Relaxed surfaces of CrFe2O4 (P4122)

Miller indices refer to the conventional cell with roughly a = 6.0 Å, c = 8.3 Å. A slab's termination, or an adsorbate's site, needn't be the most stable one. Unless it was free, the lattice is the bulk crystal's, which may come from another functional.

A (110) slab with OH added as an adsorbate (Cr8Fe16HO33, net moment 19 μB), relaxed in r2SCAN+U with the first 15 atoms held:
58
Lattice="0 8.329 0 -8.5052 0 0 0 0 22.7501" pbc="T T F"
O -5.676 6.478 6.696
Fe -7.798 6.579 6.767
O -7.706 4.06 6.903
Fe -3.295 6.247 6.971
O -3.386 8.232 7.017
Fe -5.325 0.012 7.128
O -7.427 0.158 7.145
O -5.591 1.943 7.129
Cr -7.53 2.13 7.123
O -1.019 2.16 7.062
Cr -1.151 4.112 7.132
O -3.093 4.297 7.133
O -1.111 6.098 7.133
Fe -6.11 4.977 7.845
Fe -2.193 0.995 7.957
O -7.393 2.001 9.031
O -1.186 4.264 9.039
Cr -7.499 0.028 9.124
O -5.516 0.036 9.094
Fe -5.33 2.056 9.081
Fe -3.203 4.174 9.095
O -3.068 6.144 9.117
Cr -1.111 6.243 9.141
O -7.593 6.374 9.084
O -3.284 2.054 9.168
O -5.222 4.023 9.246
O -1.037 8.279 9.159
Fe -4.286 7.216 10.147
Fe -0.152 3.042 10.197
Fe -7.477 6.221 11.129
O -0.931 6.36 11.103
Cr -3.225 2.006 11.219
O -5.293 2.081 11.159
O -3.418 3.956 11.187
Cr -5.395 4.098 11.221
O -7.373 4.197 11.216
O -7.532 8.306 11.151
O -3.152 0.039 11.342
Fe -1.107 0.015 11.252
O -5.475 6.093 11.295
O -1.251 1.959 11.355
Fe -6.426 1.039 12.343
O -3.1 1.981 13.161
Fe -7.533 4.062 13.158
Fe -3.186 4.236 13.168
O -5.436 4.288 13.189
O -7.419 6.053 13.182
Cr -5.415 6.255 13.204
O -1.338 8.175 13.235
Cr -3.31 8.285 13.248
O -7.616 2.135 13.268
Fe -1.127 6.165 13.253
O -5.285 8.216 13.288
O -1.017 4.171 13.453
O -3.454 6.304 13.503
Fe -1.116 2.016 13.575
O -1.323 1.827 15.401
H -0.601 1.416 15.88

A (110) slab with OH added as an adsorbate (Cr8Fe16HO33, net moment 19 μB), relaxed in r2SCAN+U with the first 15 atoms held:
58
Lattice="0 8.329 0 -8.5052 0 0 0 0 22.7501" pbc="T T F"
O -5.676 6.478 6.696
Fe -7.798 6.579 6.767
O -7.706 4.06 6.903
Fe -3.295 6.247 6.971
O -3.386 8.232 7.017
Fe -5.325 0.012 7.128
O -7.427 0.158 7.145
O -5.591 1.943 7.129
Cr -7.53 2.13 7.123
O -1.019 2.16 7.062
Cr -1.151 4.112 7.132
O -3.093 4.297 7.133
O -1.111 6.098 7.133
Fe -6.11 4.977 7.845
Fe -2.193 0.995 7.957
O -7.393 2 9.036
O -1.189 4.257 9.046
Cr -7.5 0.031 9.121
O -5.517 0.038 9.093
Fe -5.334 2.058 9.077
Fe -3.195 4.169 9.089
O -3.065 6.143 9.116
Cr -1.11 6.236 9.141
O -7.589 6.375 9.081
O -3.292 2.049 9.165
O -5.217 4.026 9.244
O -1.037 8.273 9.155
Fe -4.282 7.22 10.13
Fe -0.105 3.069 10.244
Fe -7.465 6.248 11.121
O -0.923 6.363 11.104
O -7.53 8.31 11.149
Fe -1.113 0.02 11.237
Cr -3.229 2.007 11.211
O -5.298 2.089 11.159
O -3.41 3.956 11.181
Cr -5.374 4.11 11.214
O -7.346 4.219 11.193
O -3.158 0.038 11.341
O -1.267 1.958 11.312
O -5.461 6.103 11.297
Fe -6.423 1.039 12.34
Fe -7.523 4.078 13.14
O -3.093 1.989 13.159
O -7.613 2.149 13.246
Fe -3.189 4.23 13.174
O -5.432 4.292 13.186
O -7.41 6.063 13.174
Fe -1.124 6.175 13.244
Cr -5.411 6.261 13.204
O -1.337 8.188 13.227
Cr -3.309 8.286 13.243
O -5.284 8.219 13.294
O -1.005 4.18 13.438
O -3.448 6.304 13.506
Fe -1.108 2.023 13.567
O -1.281 1.86 15.396
H -0.523 1.533 15.888

A (110) slab with O added as an adsorbate (Cr8Fe16O33, net moment 20 μB), relaxed in r2SCAN+U with the first 15 atoms held:
57
Lattice="0 8.329 0 -8.5052 0 0 0 0 22.7501" pbc="T T F"
O -5.676 6.478 6.696
Fe -7.798 6.579 6.767
O -7.706 4.06 6.903
Fe -3.295 6.247 6.971
O -3.386 8.232 7.017
Fe -5.325 0.012 7.128
O -7.427 0.158 7.145
O -5.591 1.943 7.129
Cr -7.53 2.13 7.123
O -1.019 2.16 7.062
Cr -1.151 4.112 7.132
O -3.093 4.297 7.133
O -1.111 6.098 7.133
Fe -6.11 4.977 7.845
Fe -2.193 0.995 7.957
O -7.392 1.998 9.034
O -1.194 4.268 9.042
Cr -7.486 0.025 9.124
O -5.501 0.025 9.088
Fe -5.328 2.044 9.086
Fe -3.211 4.174 9.097
O -3.084 6.155 9.091
Cr -1.118 6.249 9.137
O -7.598 6.373 9.084
O -3.279 2.056 9.179
O -1.037 8.288 9.165
O -5.228 4.02 9.252
Fe -0.143 3.052 10.201
Fe -4.256 7.179 10.206
Fe -7.484 6.222 11.126
O -0.942 6.373 11.098
Fe -1.108 0.015 11.246
Cr -3.231 2.022 11.227
O -5.298 2.085 11.175
O -3.424 3.961 11.186
Cr -5.39 4.102 11.232
O -7.373 4.205 11.218
O -7.538 8.308 11.153
O -5.482 6.101 11.322
O -3.164 0.056 11.363
O -1.252 1.972 11.401
Fe -6.445 1.04 12.351
O -3.09 2.011 13.184
O -7.651 2.148 13.243
Fe -7.559 4.072 13.165
Fe -3.21 4.224 13.227
O -5.457 4.289 13.205
O -7.428 6.072 13.183
Cr -5.443 6.257 13.229
O -1.359 8.177 13.233
Fe -1.093 6.196 13.271
O -5.296 8.218 13.3
Cr -3.322 8.273 13.261
O -1.023 4.223 13.418
Fe -1.127 2.016 13.503
O -3.469 6.294 13.499
O -1.193 1.949 15.12

A (110) slab with O added as an adsorbate (Cr8Fe16O33, net moment 22 μB), relaxed in r2SCAN+U with the first 15 atoms held:
57
Lattice="0 8.329 0 -8.5052 0 0 0 0 22.7501" pbc="T T F"
O -5.676 6.478 6.696
Fe -7.798 6.579 6.767
O -7.706 4.06 6.903
Fe -3.295 6.247 6.971
O -3.386 8.232 7.017
Fe -5.325 0.012 7.128
O -7.427 0.158 7.145
O -5.591 1.943 7.129
Cr -7.53 2.13 7.123
O -1.019 2.16 7.062
Cr -1.151 4.112 7.132
O -3.093 4.297 7.133
O -1.111 6.098 7.133
Fe -6.11 4.977 7.845
Fe -2.193 0.995 7.957
O -7.393 2 9.032
O -1.187 4.263 9.04
Cr -7.498 0.025 9.123
O -5.515 0.034 9.093
Fe -5.331 2.053 9.084
Fe -3.205 4.174 9.095
O -3.069 6.145 9.118
Cr -1.113 6.242 9.143
O -7.595 6.372 9.084
O -3.282 2.056 9.169
O -5.223 4.021 9.245
O -1.036 8.281 9.16
Fe -0.145 3.046 10.199
Fe -4.29 7.21 10.154
Fe -7.48 6.212 11.135
O -0.938 6.36 11.109
O -7.534 8.295 11.147
Fe -1.104 0.011 11.246
Cr -3.223 2.009 11.218
O -5.291 2.075 11.165
O -3.419 3.957 11.184
Cr -5.395 4.094 11.223
O -7.369 4.193 11.213
O -3.15 0.043 11.333
O -5.478 6.089 11.301
O -1.247 1.967 11.381
Fe -6.436 1.025 12.344
O -3.07 1.977 13.17
O -7.636 2.141 13.224
Fe -7.546 4.045 13.159
Fe -3.167 4.227 13.165
O -5.437 4.281 13.188
O -7.428 6.039 13.182
Cr -5.418 6.245 13.211
O -1.343 8.224 13.225
Cr -3.313 8.281 13.238
Fe -1.138 6.167 13.253
O -5.286 8.208 13.283
O -1.042 4.139 13.405
Fe -1.123 2.009 13.465
O -3.447 6.309 13.498
O -1.166 1.932 15.072

A (110) slab with O2H added as an adsorbate (Cr8Fe16HO34, net moment 19 μB), relaxed in r2SCAN+U with the first 15 atoms held:
59
Lattice="0 8.329 0 -8.5052 0 0 0 0 22.7501" pbc="T T F"
O -5.676 6.478 6.696
Fe -7.798 6.579 6.767
O -7.706 4.06 6.903
Fe -3.295 6.247 6.971
O -3.386 8.232 7.017
Fe -5.325 0.012 7.128
O -7.427 0.158 7.145
O -5.591 1.943 7.129
Cr -7.53 2.13 7.123
O -1.019 2.16 7.062
Cr -1.151 4.112 7.132
O -3.093 4.297 7.133
O -1.111 6.098 7.133
Fe -6.11 4.977 7.845
Fe -2.193 0.995 7.957
O -7.39 1.998 9.033
O -1.19 4.27 9.041
Cr -7.484 0.025 9.126
O -5.499 0.025 9.088
Fe -5.327 2.045 9.084
Fe -3.211 4.176 9.097
O -3.083 6.157 9.091
Cr -1.118 6.247 9.14
O -7.598 6.373 9.091
O -3.283 2.053 9.175
O -1.036 8.283 9.166
O -5.232 4.02 9.253
Fe -0.151 3.041 10.195
Fe -4.251 7.187 10.209
Fe -7.483 6.222 11.128
O -0.942 6.37 11.113
Fe -1.111 0.02 11.241
Cr -3.231 2.027 11.225
O -5.3 2.083 11.173
O -3.428 3.963 11.172
Cr -5.389 4.101 11.231
O -7.377 4.199 11.224
O -7.532 8.309 11.159
O -5.481 6.1 11.323
O -3.164 0.056 11.376
O -1.256 1.965 11.367
Fe -6.428 1.036 12.355
O -3.111 2.027 13.181
Fe -7.543 4.074 13.163
O -5.449 4.286 13.211
O -7.42 6.065 13.191
Cr -5.427 6.254 13.227
O -1.343 8.197 13.247
O -7.61 2.142 13.29
Fe -3.233 4.18 13.252
Fe -1.109 6.178 13.274
O -5.283 8.213 13.308
Cr -3.313 8.291 13.273
O -1.002 4.175 13.501
O -3.448 6.28 13.496
Fe -1.086 1.975 13.569
O -1.53 1.809 15.404
O -0.479 1.011 16
H -0.037 1.675 16.543

A (110) slab with O2H added as an adsorbate (Cr8Fe16HO34, net moment 21 μB), relaxed in r2SCAN+U with the first 15 atoms held:
59
Lattice="0 8.329 0 -8.5052 0 0 0 0 22.7501" pbc="T T F"
O -5.676 6.478 6.696
Fe -7.798 6.579 6.767
O -7.706 4.06 6.903
Fe -3.295 6.247 6.971
O -3.386 8.232 7.017
Fe -5.325 0.012 7.128
O -7.427 0.158 7.145
O -5.591 1.943 7.129
Cr -7.53 2.13 7.123
O -1.019 2.16 7.062
Cr -1.151 4.112 7.132
O -3.093 4.297 7.133
O -1.111 6.098 7.133
Fe -6.11 4.977 7.845
Fe -2.193 0.995 7.957
O -7.394 2.002 9.032
O -1.187 4.262 9.038
Cr -7.5 0.029 9.126
O -5.517 0.038 9.094
Fe -5.331 2.056 9.084
Fe -3.206 4.173 9.097
O -3.066 6.143 9.118
Cr -1.109 6.241 9.14
O -7.59 6.374 9.081
O -3.283 2.053 9.175
O -5.225 4.023 9.25
O -1.038 8.28 9.161
Fe -4.29 7.211 10.142
Fe -0.14 3.058 10.194
Fe -7.472 6.217 11.132
O -0.926 6.351 11.095
Cr -3.226 2.006 11.226
O -5.292 2.077 11.167
O -3.415 3.95 11.189
Cr -5.39 4.095 11.232
O -7.371 4.189 11.231
O -7.536 8.306 11.156
O -3.156 0.04 11.336
O -5.471 6.09 11.296
Fe -1.11 8.319 11.251
O -1.241 1.955 11.366
Fe -6.433 1.039 12.349
O -3.068 1.976 13.184
Fe -7.558 4.084 13.175
Fe -3.156 4.234 13.18
O -5.431 4.286 13.194
O -7.402 6.072 13.179
Cr -5.42 6.249 13.209
O -1.365 8.138 13.224
Cr -3.321 8.255 13.239
O -7.596 2.153 13.307
Fe -1.096 6.187 13.287
O -5.296 8.218 13.299
Fe -1.085 1.969 13.415
O -1.002 4.241 13.477
O -3.472 6.298 13.517
O -1.074 1.946 15.251
H -7.878 1.249 15.564
O -0.267 0.904 15.734

A (110) slab with O2H added as an adsorbate (Cr8Fe16HO34, net moment 19 μB), relaxed in r2SCAN+U with the first 15 atoms held:
59
Lattice="0 8.329 0 -8.5052 0 0 0 0 22.7501" pbc="T T F"
O -5.676 6.478 6.696
Fe -7.798 6.579 6.767
O -7.706 4.06 6.903
Fe -3.295 6.247 6.971
O -3.386 8.232 7.017
Fe -5.325 0.012 7.128
O -7.427 0.158 7.145
O -5.591 1.943 7.129
Cr -7.53 2.13 7.123
O -1.019 2.16 7.062
Cr -1.151 4.112 7.132
O -3.093 4.297 7.133
O -1.111 6.098 7.133
Fe -6.11 4.977 7.845
Fe -2.193 0.995 7.957
O -7.402 1.998 9.035
O -1.188 4.254 9.046
Cr -7.492 0.016 9.135
O -5.511 0.023 9.095
Fe -5.349 2.047 9.106
Fe -3.211 4.168 9.068
O -3.071 6.141 9.123
Cr -1.113 6.231 9.148
O -7.598 6.355 9.09
O -1.044 8.269 9.149
O -3.273 2.065 9.167
O -5.227 4.034 9.255
Fe -0.102 3.068 10.225
Fe -4.294 7.205 10.162
O -5.229 2.107 11.119
Fe -7.47 6.225 11.142
O -0.944 6.367 11.129
O -7.565 8.257 11.113
Fe -1.064 0.024 11.185
Cr -3.232 2.006 11.194
O -3.394 3.988 11.18
Cr -5.402 4.076 11.233
O -3.139 0.049 11.347
O -1.261 1.96 11.35
O -7.372 4.21 11.296
O -5.477 6.09 11.334
Fe -6.409 1.041 12.466
Fe -3.209 4.205 13.091
O -3.11 2.058 13.192
O -7.71 2.21 13.198
O -5.204 4.258 13.208
Cr -5.391 6.225 13.238
Cr -3.344 8.266 13.229
Fe -7.777 4.091 13.258
O -1.254 4.292 13.282
O -7.391 6.005 13.27
Fe -1.116 6.283 13.261
O -1.342 8.26 13.31
O -3.381 6.241 13.423
O -5.222 8.136 13.403
Fe -1.102 1.908 13.499
O -0.906 2.445 15.346
O -8.383 3.47 15.465
H -7.665 2.945 15.846

A (110) slab with O2H added as an adsorbate (Cr8Fe16HO34, net moment 19 μB), relaxed in r2SCAN+U with the first 15 atoms held:
59
Lattice="0 8.329 0 -8.5052 0 0 0 0 22.7501" pbc="T T F"
O -5.676 6.478 6.696
Fe -7.798 6.579 6.767
O -7.706 4.06 6.903
Fe -3.295 6.247 6.971
O -3.386 8.232 7.017
Fe -5.325 0.012 7.128
O -7.427 0.158 7.145
O -5.591 1.943 7.129
Cr -7.53 2.13 7.123
O -1.019 2.16 7.062
Cr -1.151 4.112 7.132
O -3.093 4.297 7.133
O -1.111 6.098 7.133
Fe -6.11 4.977 7.845
Fe -2.193 0.995 7.957
O -7.4 1.985 9.04
O -1.201 4.267 9.049
Cr -7.505 0.013 9.126
Fe -5.368 2.063 9.103
O -3.299 2.052 9.139
Fe -3.196 4.131 9.086
O -3.161 6.181 9.147
Cr -1.119 6.241 9.139
O -7.617 6.36 9.062
O -5.447 8.301 9.116
O -1.039 8.263 9.136
O -5.218 4.031 9.228
Fe -4.283 7.226 10.198
Fe -0.079 3.102 10.315
O -5.249 2.114 11.102
O -3.402 3.953 11.14
Fe -7.486 6.24 11.143
O -0.953 6.368 11.091
O -7.558 8.253 11.083
Fe -1.037 0.033 11.238
O -1.306 1.943 11.239
Cr -3.256 2.016 11.178
Cr -5.368 4.083 11.209
O -7.322 4.268 11.202
O -3.196 0.002 11.293
O -5.408 6.141 11.27
Fe -6.4 1.011 12.445
O -7.717 2.211 13.023
O -3.091 1.986 13.158
Fe -7.543 4.086 13.244
Fe -3.217 4.222 13.172
O -5.424 4.286 13.184
O -7.388 6.094 13.175
Fe -1.113 6.213 13.231
Cr -5.391 6.259 13.219
O -1.329 8.241 13.234
Cr -3.307 8.267 13.232
O -1.076 4.239 13.283
O -5.202 8.155 13.389
Fe -1.096 2.108 13.455
O -3.404 6.277 13.476
O -0.718 2.4 15.332
O -8.145 3.38 15.421
H -7.444 2.825 15.792

A (110) slab with O2H added as an adsorbate (Cr8Fe16HO34, net moment 19 μB), relaxed in r2SCAN+U with the first 15 atoms held:
59
Lattice="0 8.329 0 -8.5052 0 0 0 0 22.7501" pbc="T T F"
O -5.676 6.478 6.696
Fe -7.798 6.579 6.767
O -7.706 4.06 6.903
Fe -3.295 6.247 6.971
O -3.386 8.232 7.017
Fe -5.325 0.012 7.128
O -7.427 0.158 7.145
O -5.591 1.943 7.129
Cr -7.53 2.13 7.123
O -1.019 2.16 7.062
Cr -1.151 4.112 7.132
O -3.093 4.297 7.133
O -1.111 6.098 7.133
Fe -6.11 4.977 7.845
Fe -2.193 0.995 7.957
O -7.392 1.998 9.036
O -1.191 4.265 9.044
Cr -7.485 0.018 9.121
O -5.498 0.026 9.087
Fe -5.327 2.049 9.078
Fe -3.21 4.175 9.091
O -3.082 6.156 9.091
Cr -1.117 6.247 9.14
O -7.599 6.365 9.09
O -3.281 2.061 9.176
O -1.036 8.28 9.161
O -5.233 4.028 9.26
Fe -0.1 3.086 10.216
Fe -4.26 7.177 10.205
Fe -7.489 6.2 11.146
O -0.95 6.38 11.112
O -7.535 8.279 11.135
Fe -1.099 0.026 11.237
Cr -3.222 2.023 11.223
O -5.275 2.088 11.15
O -3.426 3.971 11.184
Cr -5.402 4.105 11.242
O -1.258 1.972 11.332
O -7.365 4.221 11.27
O -5.478 6.108 11.336
O -3.151 0.057 11.359
Fe -6.407 1.013 12.287
O -7.605 2.139 13.085
O -3.068 1.996 13.204
O -5.431 4.299 13.226
Fe -3.178 4.275 13.15
O -7.424 6.076 13.219
Fe -1.117 6.208 13.249
Cr -5.426 6.269 13.242
Fe -7.532 4.079 13.288
O -1.067 4.215 13.319
O -5.282 8.227 13.309
O -1.334 8.246 13.281
Cr -3.313 8.3 13.255
Fe -1.071 2.069 13.464
O -3.454 6.336 13.52
O -0.631 2.376 15.331
O -8.082 3.382 15.404
H -7.37 2.849 15.789

A (110) slab with O2H added as an adsorbate (Cr8Fe16HO34, net moment 19 μB), relaxed in r2SCAN+U with the first 15 atoms held:
59
Lattice="0 8.329 0 -8.5052 0 0 0 0 22.7501" pbc="T T F"
O -5.676 6.478 6.696
Fe -7.798 6.579 6.767
O -7.706 4.06 6.903
Fe -3.295 6.247 6.971
O -3.386 8.232 7.017
Fe -5.325 0.012 7.128
O -7.427 0.158 7.145
O -5.591 1.943 7.129
Cr -7.53 2.13 7.123
O -1.019 2.16 7.062
Cr -1.151 4.112 7.132
O -3.093 4.297 7.133
O -1.111 6.098 7.133
Fe -6.11 4.977 7.845
Fe -2.193 0.995 7.957
O -7.397 1.999 9.039
O -1.184 4.254 9.047
Cr -7.499 0.025 9.116
O -5.515 0.038 9.093
Fe -5.34 2.065 9.071
Fe -3.193 4.168 9.088
O -3.064 6.143 9.115
Cr -1.109 6.233 9.139
O -7.591 6.369 9.081
O -3.291 2.051 9.167
O -1.038 8.27 9.152
O -5.221 4.032 9.251
Fe -4.282 7.217 10.127
Fe -0.078 3.103 10.282
O -5.272 2.091 11.141
Fe -7.466 6.218 11.134
O -0.932 6.37 11.107
O -7.532 8.279 11.127
Fe -1.104 0.011 11.22
Cr -3.226 2.011 11.205
O -3.409 3.96 11.174
Cr -5.379 4.114 11.226
O -7.335 4.237 11.235
O -3.148 0.044 11.335
O -1.269 1.955 11.287
O -5.455 6.109 11.311
Fe -6.399 1.01 12.273
O -7.608 2.143 13.046
Fe -3.177 4.268 13.138
O -3.06 1.99 13.186
O -5.419 4.299 13.21
O -7.409 6.074 13.198
Fe -1.115 6.202 13.235
Cr -5.411 6.269 13.217
Cr -3.309 8.29 13.231
Fe -7.525 4.081 13.266
O -1.049 4.209 13.292
O -5.276 8.227 13.296
O -1.329 8.242 13.26
Fe -1.067 2.061 13.437
O -3.441 6.329 13.512
O -0.62 2.365 15.301
O -8.051 3.35 15.377
H -7.334 2.787 15.701
